Relaxed surfaces of PbGe7O16 (P2)

Miller indices refer to the conventional cell with roughly a = 7.3 Å, b = 7.3 Å, c = 7.3 Å, beta = 89.6°. A slab's termination, or an adsorbate's site, needn't be the most stable one. Unless it was free, the lattice is the bulk crystal's, which may come from another functional.

A (10-1) slab (21 Ge, 48 O and 3 Pb atoms), relaxed in r2SCAN with the first 33 atoms held:
72
Lattice="7.0645 0 0 0 10.1388 0 0 0 29.8278" pbc="T T F"
O 3.416 6.417 11.718
O 2.008 3.905 11.77
O 4.79 4.03 12.181
O 1.539 8.617 12.218
O 0.161 1.933 12.303
O 3.736 0.907 12.432
O 6.956 6.526 12.585
O 5.775 9.155 12.61
Ge 0.082 8.176 13.094
Ge 4.828 0.137 13.56
Pb 5.725 5.207 13.56
Ge 0.082 2.238 14.025
O 5.775 1.259 14.509
O 6.956 3.887 14.534
O 3.736 9.507 14.687
O 0.161 8.48 14.816
O 1.539 1.796 14.901
O 4.79 6.383 14.938
O 2.008 6.509 15.349
O 3.416 3.996 15.401
Ge 3.47 5.701 15.855
Ge 2.399 2.741 16.106
Ge 1.128 7.81 16.106
Ge 3.47 9.92 16.356
O 3.416 1.485 16.811
O 2.008 9.111 16.862
O 1.539 3.685 17.311
O 4.79 9.237 17.274
O 0.161 7.14 17.395
O 3.736 6.114 17.525
O 6.956 1.594 17.678
O 5.775 4.223 17.703
Ge 0.082 3.244 18.186
O 6.615 0.592 7.651
O 5.427 3.27 7.891
O 6.031 6.14 8.012
Pb 5.151 9.076 8.046
Ge 6.126 1.848 8.674
Ge 5.388 4.707 8.886
O 3.735 4.575 9.527
Ge 6.88 6.766 9.528
O 4.89 0.906 9.629
O 0.074 2.829 9.722
O 1.572 6.812 9.739
O 6.35 8.374 9.72
O 2.198 1.376 10.239
O 6.291 5.292 10.328
O 3.42 8.935 10.305
Ge 3.601 0.499 10.741
Ge 1.178 2.543 11.03
Ge 2.404 7.678 11.015
Ge 3.475 4.728 11.25
Pb 5.699 0.259 18.696
Ge 4.775 5.297 18.657
Ge 0.033 7.4 19.122
O 5.706 6.436 19.58
O 6.939 9.058 19.612
O 0.548 3.924 19.747
O 3.243 9.295 19.834
O 3.695 4.532 19.851
O 1.46 6.951 20.04
O 4.921 1.316 20.298
O 2.228 1.945 20.262
Ge 2.137 3.686 20.437
Ge 3.343 0.684 20.749
Ge 2.526 8.047 20.908
O 3.686 7.004 21.655
Ge 3.949 5.277 21.903
O 2.353 4.432 21.983
O 1.858 9.224 22.11
O 2.985 0.013 22.375
O 5.34 4.683 22.5

A (100) slab (28 Ge, 64 O and 4 Pb atoms), relaxed in r2SCAN with the first 36 atoms held:
96
Lattice="7.2832 0 0 0 14.1289 0 0 0 28.5988" pbc="T T F"
Ge 1.832 6.983 11.89
Ge 1.832 14.047 11.89
O 3.897 3.328 12.098
O 6.896 3.648 12.137
O 3.897 10.393 12.098
O 6.896 10.713 12.137
O 0.297 0.108 12.68
O 0.297 7.173 12.68
O 3.254 6.903 12.909
O 3.254 13.968 12.909
Ge 5.36 3.594 13.003
Ge 5.36 10.659 13.003
O 5.136 5.057 13.93
O 5.136 12.121 13.93
O 5.514 2.274 14.137
O 5.514 9.339 14.137
Pb 0.035 1.34 14.299
Ge 3.677 5.937 14.299
Pb 0.035 8.404 14.299
Ge 3.677 13.001 14.299
O 1.84 2.274 14.462
O 1.84 9.339 14.462
O 2.217 5.057 14.669
O 2.217 12.121 14.669
Ge 1.993 3.594 15.595
Ge 1.993 10.659 15.595
O 4.099 6.903 15.69
O 4.099 13.968 15.69
O 7.056 0.108 15.918
O 7.056 7.173 15.918
O 3.456 3.328 16.5
O 0.457 3.648 16.462
O 3.456 10.393 16.5
O 0.457 10.713 16.462
Ge 5.521 6.983 16.708
Ge 5.521 14.047 16.708
O 1.889 2.173 7.62
O 1.825 12.004 7.685
O 1.885 8.757 7.834
O 2 5.439 7.972
Pb 1.901 0.044 8.423
O 4.068 13.892 8.431
O 7.024 0.277 8.495
Ge 1.895 10.444 8.532
Ge 1.901 3.706 8.553
Ge 2.015 7.139 8.622
O 3.986 7.129 8.791
O 0.061 7.08 9.039
O 3.415 10.42 9.428
Ge 5.537 14.102 9.391
O 3.392 3.495 9.476
O 0.387 3.63 9.455
Ge 5.62 7.079 9.57
O 0.449 10.455 9.561
O 5.842 12.647 10.388
O 5.192 1.343 10.493
O 5.74 5.595 10.563
O 2.322 1.167 10.712
Ge 3.744 2.302 10.678
Ge 7.244 4.713 10.749
O 2.337 8.181 10.683
O 5.342 8.486 10.655
Ge 3.799 9.301 10.693
Ge 7.267 11.681 10.697
O 1.461 12.714 10.792
O 1.53 5.519 10.992
O 5.823 12.584 17.607
O 5.893 5.65 17.807
Ge 0.109 11.778 17.85
O 5.016 1.117 17.916
O 2.011 1.421 17.944
Ge 3.554 2.236 17.906
Ge 0.087 4.617 17.902
O 5.031 8.232 17.886
Ge 3.609 9.367 17.921
O 1.613 12.66 18.035
O 2.161 8.407 18.106
O 1.511 5.583 18.21
Ge 1.734 0.014 19.029
O 6.904 3.391 19.038
O 3.961 10.559 19.123
O 6.967 10.694 19.143
O 3.939 3.355 19.171
Ge 1.816 7.037 19.208
O 0.009 0.015 19.56
O 3.367 0.065 19.808
Ge 5.339 0.075 19.977
Ge 5.453 10.771 20.045
Ge 5.459 3.38 20.067
O 0.329 7.342 20.104
O 3.285 6.827 20.168
Pb 5.452 7.108 20.175
O 5.353 12.504 20.627
O 5.468 1.692 20.765
O 5.528 4.94 20.913
O 5.465 9.238 20.979

A (10-1) slab (21 Ge, 48 O and 3 Pb atoms), relaxed in r2SCAN with the first 33 atoms held:
72
Lattice="7.0645 0 0 0 10.1388 0 0 0 29.5682" pbc="T T F"
Ge 0.082 2.238 11.512
O 5.775 1.259 11.995
O 6.956 3.887 12.02
O 3.736 9.507 12.173
O 0.161 8.48 12.303
O 1.539 1.796 12.387
O 4.79 6.383 12.424
O 2.008 6.509 12.836
O 3.416 3.996 12.887
Ge 3.47 5.701 13.342
Ge 2.399 2.741 13.592
Ge 1.128 7.81 13.592
Ge 3.47 9.92 13.843
O 3.416 1.485 14.297
O 2.008 9.111 14.349
O 1.539 3.685 14.797
O 4.79 9.237 14.76
O 0.161 7.14 14.882
O 3.736 6.114 15.011
O 6.956 1.594 15.164
O 5.775 4.223 15.189
Ge 0.082 3.244 15.673
Pb 5.725 0.275 16.139
Ge 4.828 5.344 16.139
Ge 0.082 7.444 16.604
O 5.775 6.465 17.088
O 6.956 9.094 17.113
O 3.736 4.575 17.266
O 0.161 3.548 17.395
O 4.79 1.451 17.517
O 1.539 7.003 17.48
O 2.008 1.577 17.928
O 3.416 9.203 17.98
O 5.638 1.038 7.627
O 6.375 2.338 7.555
O 2.414 1.616 7.681
O 2.568 6.491 7.664
O 3.639 9.178 8.057
Ge 3.885 0.794 8.286
Ge 0.993 2.386 8.426
O 1.486 4.076 8.754
Ge 2.67 7.895 8.796
Ge 2.824 5.251 8.954
O 4.281 4.333 9.417
O 1.291 8.74 9.487
O 0.468 1.667 9.916
O 3.901 1.124 9.992
O 6.908 6.454 10.109
O 3.069 6.668 10.075
O 5.679 9.055 10.144
Ge 0.041 8.125 10.574
Pb 5.538 5.141 10.951
Ge 4.848 0.125 11.075
Ge 3.475 0.753 18.448
Ge 1.178 2.938 18.668
Ge 2.404 7.943 18.683
Ge 3.601 4.983 18.957
O 6.29 0.19 19.37
O 3.419 6.685 19.393
O 2.199 4.105 19.459
O 0.074 2.652 19.977
O 6.349 7.249 19.979
O 1.572 8.808 19.959
O 4.892 4.577 20.067
O 3.735 0.906 20.172
Ge 6.88 8.856 20.17
Ge 5.389 0.776 20.812
Ge 6.126 3.634 21.023
Pb 5.15 6.544 21.652
O 6.033 9.484 21.687
O 5.425 2.214 21.806
O 6.616 4.891 22.046

A (011) slab (21 Ge, 48 O and 3 Pb atoms), relaxed in r2SCAN with the first 32 atoms held:
72
Lattice="7.0895 0 0 -0.036 10.1465 0 0 0 29.5697" pbc="T T F"
O 6.918 2.878 11.856
O 5.436 10.028 11.967
O 4.872 4.765 12.218
O 0.344 7.183 12.156
O 1.618 0.269 12.343
O 3.718 7.986 12.281
O 2.182 5.097 12.54
O 3.429 2.459 12.822
Ge 3.527 4.171 13.163
Ge 1.27 6.329 13.364
Ge 2.4 1.241 13.551
Ge 3.509 8.476 13.955
O 3.336 0.017 14.393
O 0.135 5.516 14.415
O 2.129 7.473 14.398
O 1.374 2.203 14.594
O 3.625 4.564 14.863
O 4.889 8.063 14.971
O 6.71 0.167 15.192
O 5.679 2.8 15.173
Ge 7.072 1.829 15.578
Ge 4.653 3.873 16.103
Ge 5.748 9.132 16.082
Pb 7.054 6.161 16.342
O 6.882 8.106 16.927
O 5.436 5.109 17.038
O 0.344 2.265 17.227
O 4.836 9.993 17.289
O 3.718 3.068 17.352
O 1.582 5.497 17.414
O 2.182 0.178 17.611
O 3.393 7.687 17.893
O 0.919 4.977 7.148
O 2.77 2.219 7.741
O 3.218 6.973 7.733
O 1.965 9.626 7.753
Ge 2.074 5.619 8.097
Ge 1.753 1.016 8.586
Ge 2.588 8.287 8.659
O 0.086 0.76 9.123
Ge 3.309 3.005 9.269
O 2.972 4.707 9.339
O 1.355 7.117 9.398
O 3.468 9.205 9.847
O 4.951 2.884 9.876
O 2.318 1.793 10.14
O 5.756 7.82 10.074
O 6.74 5.124 10.152
Ge -0.011 6.783 10.502
Ge 5.808 3.92 11.019
Ge 4.664 8.772 11.054
Pb 0.037 0.958 11.204
Ge 3.506 9.41 18.247
Ge 1.191 1.358 18.45
Ge 2.392 6.439 18.642
Ge 3.49 3.494 19.04
O 3.304 5.188 19.445
O 2.119 2.454 19.469
O 0.09 0.626 19.614
O 6.642 5.28 19.567
O 5.884 8.145 19.829
O 4.017 10.044 19.808
O 1.459 7.316 19.854
O 4.808 3.088 20.114
Ge 6.92 6.838 20.332
Ge 5.71 9.827 20.325
Ge 5.997 4.185 20.834
O 0.052 3.245 21.662
O 6.038 0.141 21.932
O 5.403 5.532 21.915
Pb 0.848 1.301 21.966
O 6.625 6.373 22.046

A (101) slab (21 Ge, 48 O and 3 Pb atoms), relaxed in r2SCAN with the first 32 atoms held:
72
Lattice="7.0645 0 0 0 10.189 0 0 0 29.629" pbc="T T F"
O 0.161 3.887 11.708
O 1.539 6.48 11.915
O 6.956 9.251 12.192
O 2.008 1.824 12.284
O 3.416 8.381 12.278
O 4.79 1.409 12.398
O 5.775 6.074 12.442
O 3.736 3.989 12.738
Ge 3.47 2.308 13.105
Pb 5.725 0 13.537
Ge 4.828 5.095 13.537
Ge 3.47 7.881 13.969
O 3.736 6.2 14.337
O 5.775 4.115 14.632
O 4.79 8.78 14.676
O 3.416 1.808 14.797
O 2.008 8.365 14.79
O 6.956 0.938 14.882
O 1.539 3.709 15.16
O 0.161 6.302 15.366
Ge 0.082 4.572 15.624
Ge 2.399 2.479 16.071
Ge 1.128 7.573 16.071
Ge 0.082 0.386 16.518
O 0.161 8.844 16.775
O 1.539 1.249 16.982
O 3.416 3.15 17.345
O 6.956 4.02 17.26
O 2.008 6.782 17.351
O 5.775 0.843 17.51
O 4.79 6.367 17.466
O 3.736 8.947 17.805
O 5.09 1.549 7.5
O 3.828 2.345 7.455
O 5.285 6.684 7.515
O 3.785 9.109 8.006
Pb 6.406 4.835 8.09
Ge 4.623 0.286 8.69
Ge 4.601 7.68 8.665
Ge 3.695 2.914 9.206
O 5.841 9.325 9.436
O 4.877 4.079 9.518
O 2.054 3.363 9.687
O 6.867 6.182 9.778
O 3.824 1.253 9.886
O 3.613 6.988 9.909
O 1.574 8.895 10.077
O 0.181 1.313 10.276
Ge 0.149 9.773 10.562
Ge 1.134 2.623 11
Ge 2.429 7.672 11.017
Ge 0.046 5.634 11.382
Ge 3.444 7.286 18.199
Pb 5.843 5.068 18.636
Ge 4.813 10.053 18.616
Ge 3.55 2.716 19.048
O 3.761 1.032 19.378
O 1.245 8.259 19.377
O 4.84 3.668 19.739
O 5.603 9.021 19.788
O 3.288 6.737 19.85
O 0.396 5.476 19.978
O 2.106 3.04 20.055
Ge 0.161 9.145 20.454
O 0.318 0.683 20.619
Ge 1.669 6.998 20.649
Ge 1.269 4.303 21.055
Ge 1.447 1.588 21.619
O 0.631 8.016 21.748
O 2.057 5.639 21.808
O 0.512 3.082 22.011
O 2.721 0.974 22.421
